Relaxed crystal structures

MgTlAs (P4/nmm), relaxed in r2SCAN+rVV10:
{"group": "P4/nmm", "origin": 2, "cell": {"a": 4.575, "c": 7.178}, "sites": [["Tl", "2c", 0.25, 0.25, 0.3641], ["Mg", "2a", 0.75, 0.25, 0], ["As", "2c", 0.25, 0.25, 0.7992]]}

MgInSb (P4/nmm), relaxed in r2SCAN+rVV10:
{"group": "P4/nmm", "origin": 2, "cell": {"a": 4.832, "c": 6.912}, "sites": [["In", "2c", 0.25, 0.25, 0.3225], ["Mg", "2a", 0.75, 0.25, 0], ["Sb", "2c", 0.25, 0.25, 0.7568]]}

LiMgSb (P4/nmm), relaxed in r2SCAN+rVV10:
{"group": "P4/nmm", "origin": 2, "cell": {"a": 4.493, "c": 7.149}, "sites": [["Li", "2c", 0.25, 0.25, 0.3616], ["Mg", "2a", 0.75, 0.25, 0], ["Sb", "2c", 0.25, 0.25, 0.7518]]}
